Relaxed structures from a DFT study of Rh(acac) adsorbed on Rh(111) precovered with 2.5 I per nm²

They can include metastable forms and reference structures, such as a clean host or a free molecule. Learned potentials proposed many of the starting structures, and made any amorphous part.

A slab (C5H7I4O2Rh101), relaxed in rev-vdW-DF2 with the first 50 atoms held:
119
Lattice="13.4753 0 0 -6.7377 11.67 0 0 0 25" pbc="T T F"
Rh 0 1.556 6
Rh 2.695 1.556 6
Rh 5.39 1.556 6
Rh 8.085 1.556 6
Rh 10.78 1.556 6
Rh -1.347 3.89 6
Rh 1.348 3.89 6
Rh 4.043 3.89 6
Rh 6.738 3.89 6
Rh 9.433 3.89 6
Rh -2.695 6.224 6
Rh 0 6.224 6
Rh 2.695 6.224 6
Rh 5.39 6.224 6
Rh 8.085 6.224 6
Rh -4.043 8.558 6
Rh -1.347 8.558 6
Rh 1.348 8.558 6
Rh 4.043 8.558 6
Rh 6.738 8.558 6
Rh -5.39 10.892 6
Rh -2.695 10.892 6
Rh 0 10.892 6
Rh 2.695 10.892 6
Rh 5.39 10.892 6
Rh 1.348 0.778 8.2
Rh 4.043 0.778 8.2
Rh 6.738 0.778 8.2
Rh 9.433 0.778 8.2
Rh 12.128 0.778 8.2
Rh 0 3.112 8.2
Rh 2.695 3.112 8.2
Rh 5.39 3.112 8.2
Rh 8.085 3.112 8.2
Rh 10.78 3.112 8.2
Rh -1.347 5.446 8.2
Rh 1.348 5.446 8.2
Rh 4.043 5.446 8.2
Rh 6.738 5.446 8.2
Rh 9.433 5.446 8.2
Rh -2.695 7.78 8.2
Rh 0 7.78 8.2
Rh 2.695 7.78 8.2
Rh 5.39 7.78 8.2
Rh 8.085 7.78 8.2
Rh -4.043 10.114 8.2
Rh -1.347 10.114 8.2
Rh 1.348 10.114 8.2
Rh 4.043 10.114 8.2
Rh 6.738 10.114 8.2
Rh 2.7 -0.001 10.352
Rh 5.397 0.005 10.355
Rh 8.09 0.002 10.363
Rh 10.786 -0.001 10.368
Rh 1.354 2.329 10.367
Rh 4.046 2.34 10.383
Rh 6.73 2.322 10.393
Rh 9.434 2.329 10.365
Rh 12.122 2.334 10.394
Rh -2.693 4.668 10.361
Rh -0.002 4.666 10.363
Rh 2.697 4.669 10.362
Rh 5.389 4.672 10.363
Rh 8.086 4.667 10.354
Rh -4.037 7 10.374
Rh -1.345 6.999 10.364
Rh 1.35 6.993 10.389
Rh 4.044 7.003 10.36
Rh 6.726 7.007 10.398
Rh -2.691 9.345 10.357
Rh 0.002 9.334 10.357
Rh 2.703 9.347 10.38
Rh 5.406 9.327 10.383
Rh 8.079 9.327 10.374
Rh -6.724 11.66 10.369
Rh -0.002 1.546 12.524
Rh 2.651 1.586 12.548
Rh 1.337 3.876 12.52
Rh 6.754 3.894 12.526
Rh 9.409 3.906 12.527
Rh 8.092 6.218 12.512
Rh -4.026 8.564 12.505
Rh -1.333 8.571 12.542
Rh 1.35 8.566 12.526
Rh 4.049 8.578 12.526
Rh -2.672 10.837 12.532
Rh -0.003 10.868 12.522
Rh 5.418 10.888 12.522
Rh 5.404 1.548 12.572
Rh 8.044 1.581 12.556
Rh 10.815 1.567 12.567
Rh -1.345 3.849 12.563
Rh 4.047 3.866 12.551
Rh -2.733 6.245 12.555
Rh 5.419 6.24 12.56
Rh 0.031 6.251 12.559
Rh 2.66 6.255 12.557
Rh 2.699 10.845 12.572
Rh -5.396 10.885 12.552
Rh 6.744 8.556 12.739
I 9.371 0.822 14.719
I 3.964 5.42 14.74
I -1.358 5.456 14.716
Rh -4.004 10.065 14.67
I 3.813 0.817 14.794
C 6.779 8.423 14.972
H 5.848 7.871 15.144
C 7.965 7.656 15.318
O -4.343 8.155 15.312
H 7.03 5.714 15.376
H 4.588 9.903 15.405
C 6.732 9.768 15.548
H 8.782 5.727 15.786
O -5.734 10.495 15.767
C 7.833 6.27 15.879
C 5.407 10.271 16.042
H 5.406 11.367 16.07
H 7.572 6.35 16.95
H 5.243 9.891 17.066

A slab (C5H7I4O2Rh101), relaxed in rev-vdW-DF2 with the first 50 atoms held:
119
Lattice="13.4753 0 0 -6.7377 11.67 0 0 0 25" pbc="T T F"
Rh 0 1.556 6
Rh 2.695 1.556 6
Rh 5.39 1.556 6
Rh 8.085 1.556 6
Rh 10.78 1.556 6
Rh -1.347 3.89 6
Rh 1.348 3.89 6
Rh 4.043 3.89 6
Rh 6.738 3.89 6
Rh 9.433 3.89 6
Rh -2.695 6.224 6
Rh 0 6.224 6
Rh 2.695 6.224 6
Rh 5.39 6.224 6
Rh 8.085 6.224 6
Rh -4.043 8.558 6
Rh -1.347 8.558 6
Rh 1.348 8.558 6
Rh 4.043 8.558 6
Rh 6.738 8.558 6
Rh -5.39 10.892 6
Rh -2.695 10.892 6
Rh 0 10.892 6
Rh 2.695 10.892 6
Rh 5.39 10.892 6
Rh 1.348 0.778 8.2
Rh 4.043 0.778 8.2
Rh 6.738 0.778 8.2
Rh 9.433 0.778 8.2
Rh 12.128 0.778 8.2
Rh 0 3.112 8.2
Rh 2.695 3.112 8.2
Rh 5.39 3.112 8.2
Rh 8.085 3.112 8.2
Rh 10.78 3.112 8.2
Rh -1.347 5.446 8.2
Rh 1.348 5.446 8.2
Rh 4.043 5.446 8.2
Rh 6.738 5.446 8.2
Rh 9.433 5.446 8.2
Rh -2.695 7.78 8.2
Rh 0 7.78 8.2
Rh 2.695 7.78 8.2
Rh 5.39 7.78 8.2
Rh 8.085 7.78 8.2
Rh -4.043 10.114 8.2
Rh -1.347 10.114 8.2
Rh 1.348 10.114 8.2
Rh 4.043 10.114 8.2
Rh 6.738 10.114 8.2
Rh -1.348 6.991 10.344
Rh -2.703 9.34 10.339
Rh 2.697 9.336 10.348
Rh 0.002 0.005 10.385
Rh -1.346 2.333 10.368
Rh 1.346 2.331 10.363
Rh 4.043 2.331 10.367
Rh 6.741 2.336 10.363
Rh 9.434 2.339 10.366
Rh -2.691 4.675 10.391
Rh 0.002 4.658 10.36
Rh 2.695 4.654 10.381
Rh 5.395 4.668 10.36
Rh 8.085 4.667 10.379
Rh 1.354 7.001 10.358
Rh 4.054 6.999 10.363
Rh 6.746 7.004 10.412
Rh 9.43 7.004 10.365
Rh -0.004 9.343 10.365
Rh 5.394 9.336 10.363
Rh 8.073 9.344 10.357
Rh -4.032 11.657 10.405
Rh -1.335 11.66 10.387
Rh 1.327 11.658 10.388
Rh 4.046 11.663 10.376
Rh -1.31 8.531 12.44
Rh 2.712 1.549 12.521
Rh 8.08 1.545 12.533
Rh 10.744 1.537 12.528
Rh 5.404 1.554 12.504
Rh 9.431 3.852 12.542
Rh 0.02 6.232 12.513
Rh 2.682 6.246 12.517
Rh -4.049 8.569 12.538
Rh 1.361 8.553 12.521
Rh 4.012 8.551 12.524
Rh 2.683 10.886 12.525
Rh -0.007 1.535 12.557
Rh -1.384 3.899 12.554
Rh 1.386 3.913 12.561
Rh 4.026 3.872 12.573
Rh 6.758 3.859 12.58
Rh 8.092 6.228 12.579
Rh -2.637 6.27 12.598
Rh 5.379 6.252 12.573
Rh 6.738 8.53 12.558
Rh -5.36 10.909 12.559
Rh -2.702 10.891 12.585
Rh 5.329 10.908 12.572
Rh -0.012 10.85 12.831
Rh -2.554 8.362 14.585
I -0.004 3.138 14.722
I 6.72 10.116 14.725
O -2.268 10.418 14.67
I 5.374 4.688 14.75
C -1.038 10.984 14.812
I 9.489 6.113 14.908
C 0.173 10.212 14.942
H 4.863 1.305 14.976
H 1.049 10.796 15.247
H 6.6 1.191 15.428
C 0.242 8.836 15.435
C 5.631 0.676 15.461
H 2.415 8.87 15.463
O -0.756 8.091 15.647
H 1.667 7.259 15.726
C 1.576 8.335 15.928
H 5.328 0.541 16.516
H 1.622 8.48 17.022

A slab (C5H7I4O2Rh101), relaxed in rev-vdW-DF2 with the first 50 atoms held:
119
Lattice="13.4753 0 0 -6.7377 11.67 0 0 0 25" pbc="T T F"
Rh 0 1.556 6
Rh 2.695 1.556 6
Rh 5.39 1.556 6
Rh 8.085 1.556 6
Rh 10.78 1.556 6
Rh -1.347 3.89 6
Rh 1.348 3.89 6
Rh 4.043 3.89 6
Rh 6.738 3.89 6
Rh 9.433 3.89 6
Rh -2.695 6.224 6
Rh 0 6.224 6
Rh 2.695 6.224 6
Rh 5.39 6.224 6
Rh 8.085 6.224 6
Rh -4.043 8.558 6
Rh -1.347 8.558 6
Rh 1.348 8.558 6
Rh 4.043 8.558 6
Rh 6.738 8.558 6
Rh -5.39 10.892 6
Rh -2.695 10.892 6
Rh 0 10.892 6
Rh 2.695 10.892 6
Rh 5.39 10.892 6
Rh 1.348 0.778 8.2
Rh 4.043 0.778 8.2
Rh 6.738 0.778 8.2
Rh 9.433 0.778 8.2
Rh 12.128 0.778 8.2
Rh 0 3.112 8.2
Rh 2.695 3.112 8.2
Rh 5.39 3.112 8.2
Rh 8.085 3.112 8.2
Rh 10.78 3.112 8.2
Rh -1.347 5.446 8.2
Rh 1.348 5.446 8.2
Rh 4.043 5.446 8.2
Rh 6.738 5.446 8.2
Rh 9.433 5.446 8.2
Rh -2.695 7.78 8.2
Rh 0 7.78 8.2
Rh 2.695 7.78 8.2
Rh 5.39 7.78 8.2
Rh 8.085 7.78 8.2
Rh -4.043 10.114 8.2
Rh -1.347 10.114 8.2
Rh 1.348 10.114 8.2
Rh 4.043 10.114 8.2
Rh 6.738 10.114 8.2
Rh -0.001 0.002 10.355
Rh 2.694 0.014 10.373
Rh 5.392 0.002 10.352
Rh 8.086 0.003 10.364
Rh 10.774 0.004 10.364
Rh 1.357 2.33 10.37
Rh 4.033 2.33 10.381
Rh 6.741 2.341 10.396
Rh 9.43 2.332 10.369
Rh 12.115 2.339 10.38
Rh -0.005 4.665 10.352
Rh 2.684 4.67 10.386
Rh 5.387 4.662 10.367
Rh 8.084 4.67 10.367
Rh 10.774 4.669 10.36
Rh -4.034 6.99 10.393
Rh -1.348 6.997 10.364
Rh 1.345 6.998 10.377
Rh 4.047 6.992 10.382
Rh 6.74 6.996 10.362
Rh -5.389 9.335 10.351
Rh -2.694 9.336 10.353
Rh 0.01 9.33 10.374
Rh 2.696 9.342 10.383
Rh 5.381 9.329 10.371
Rh -0.003 1.548 12.507
Rh 5.374 1.542 12.525
Rh -1.362 3.841 12.537
Rh 1.352 3.872 12.544
Rh 4.019 3.875 12.522
Rh 9.433 3.893 12.523
Rh 0.012 6.251 12.537
Rh -4.035 8.58 12.526
Rh -1.366 8.589 12.53
Rh 6.756 8.592 12.523
Rh -5.392 10.887 12.511
Rh -2.698 10.889 12.517
Rh -0.038 10.884 12.528
Rh 5.416 10.882 12.518
Rh 8.032 1.566 12.568
Rh 10.813 1.56 12.58
Rh 6.725 3.848 12.569
Rh -2.705 6.234 12.58
Rh 2.699 6.175 12.563
Rh 5.38 6.235 12.557
Rh 8.131 6.262 12.556
Rh 1.305 8.586 12.562
Rh 4.09 8.583 12.562
Rh 2.691 10.872 12.554
Rh 2.698 1.539 12.732
I 9.408 0.779 14.73
Rh -0.014 3.062 14.673
I 6.814 5.495 14.724
I 2.703 7.776 14.721
I -1.122 5.476 14.804
C 2.71 1.45 14.968
H 3.651 0.912 15.132
C 1.534 0.657 15.281
O 0.357 1.136 15.276
H 4.873 2.957 15.422
H -4.161 10.439 15.386
C 2.729 2.791 15.551
H -5.943 10.334 15.61
O 1.707 3.498 15.776
C -5.045 10.931 15.815
C 4.044 3.316 16.05
H 4.03 4.412 16.073
H -4.91 10.996 16.91
H 4.207 2.946 17.078

A slab (C5H7I4O2Rh101), relaxed in rev-vdW-DF2 with the first 50 atoms held:
119
Lattice="13.4753 0 0 -6.7377 11.67 0 0 0 25" pbc="T T F"
Rh 0 1.556 6
Rh 2.695 1.556 6
Rh 5.39 1.556 6
Rh 8.085 1.556 6
Rh 10.78 1.556 6
Rh -1.347 3.89 6
Rh 1.348 3.89 6
Rh 4.043 3.89 6
Rh 6.738 3.89 6
Rh 9.433 3.89 6
Rh -2.695 6.224 6
Rh 0 6.224 6
Rh 2.695 6.224 6
Rh 5.39 6.224 6
Rh 8.085 6.224 6
Rh -4.043 8.558 6
Rh -1.347 8.558 6
Rh 1.348 8.558 6
Rh 4.043 8.558 6
Rh 6.738 8.558 6
Rh -5.39 10.892 6
Rh -2.695 10.892 6
Rh 0 10.892 6
Rh 2.695 10.892 6
Rh 5.39 10.892 6
Rh 1.348 0.778 8.2
Rh 4.043 0.778 8.2
Rh 6.738 0.778 8.2
Rh 9.433 0.778 8.2
Rh 12.128 0.778 8.2
Rh 0 3.112 8.2
Rh 2.695 3.112 8.2
Rh 5.39 3.112 8.2
Rh 8.085 3.112 8.2
Rh 10.78 3.112 8.2
Rh -1.347 5.446 8.2
Rh 1.348 5.446 8.2
Rh 4.043 5.446 8.2
Rh 6.738 5.446 8.2
Rh 9.433 5.446 8.2
Rh -2.695 7.78 8.2
Rh 0 7.78 8.2
Rh 2.695 7.78 8.2
Rh 5.39 7.78 8.2
Rh 8.085 7.78 8.2
Rh -4.043 10.114 8.2
Rh -1.347 10.114 8.2
Rh 1.348 10.114 8.2
Rh 4.043 10.114 8.2
Rh 6.738 10.114 8.2
Rh -1.348 6.992 10.344
Rh -2.705 9.339 10.341
Rh -0.004 0.007 10.386
Rh 1.345 2.33 10.358
Rh 4.048 2.328 10.353
Rh 6.746 2.326 10.353
Rh 9.439 2.34 10.376
Rh 12.122 2.333 10.378
Rh -2.688 4.675 10.393
Rh 0.001 4.658 10.36
Rh 2.689 4.662 10.367
Rh 5.394 4.678 10.368
Rh 8.092 4.671 10.367
Rh -4.041 7.006 10.368
Rh 1.35 7.007 10.358
Rh 4.05 7.003 10.358
Rh 6.75 6.999 10.388
Rh -0.003 9.341 10.367
Rh 2.703 9.338 10.383
Rh 5.391 9.342 10.376
Rh 8.063 9.343 10.355
Rh -4.025 11.658 10.384
Rh -1.332 11.653 10.39
Rh 1.332 11.651 10.399
Rh 4.035 11.668 10.362
Rh -1.315 8.529 12.447
Rh 2.718 1.546 12.516
Rh 5.394 1.574 12.513
Rh 8.049 1.566 12.528
Rh 4.049 3.876 12.519
Rh 6.728 3.867 12.526
Rh 9.417 3.866 12.541
Rh 0.021 6.229 12.516
Rh 2.682 6.213 12.52
Rh 1.343 8.54 12.525
Rh -4.073 8.575 12.546
Rh -5.386 10.887 12.52
Rh 0.028 1.528 12.554
Rh 10.751 1.572 12.567
Rh -1.373 3.908 12.557
Rh 1.406 3.908 12.558
Rh 5.39 6.163 12.558
Rh 8.084 6.207 12.585
Rh -2.639 6.274 12.597
Rh 4.005 8.546 12.552
Rh 6.781 8.579 12.556
Rh -2.719 10.89 12.585
Rh 2.66 10.874 12.568
Rh 5.401 10.898 12.572
Rh -0.036 10.847 12.839
Rh -2.591 8.369 14.58
I 0.045 3.166 14.717
I 5.387 7.726 14.717
O -2.308 10.429 14.665
I 10.746 0.036 14.763
C -1.075 10.993 14.81
H 4.861 1.338 14.943
I 9.497 6.077 14.901
C 0.127 10.212 14.96
H 1.005 10.792 15.264
C 5.601 0.69 15.449
H 6.581 1.184 15.44
C 0.182 8.844 15.47
H 2.35 8.875 15.532
O -0.82 8.1 15.674
H 1.598 7.264 15.788
C 1.506 8.341 15.986
H 5.268 0.568 16.496
H 1.536 8.489 17.079
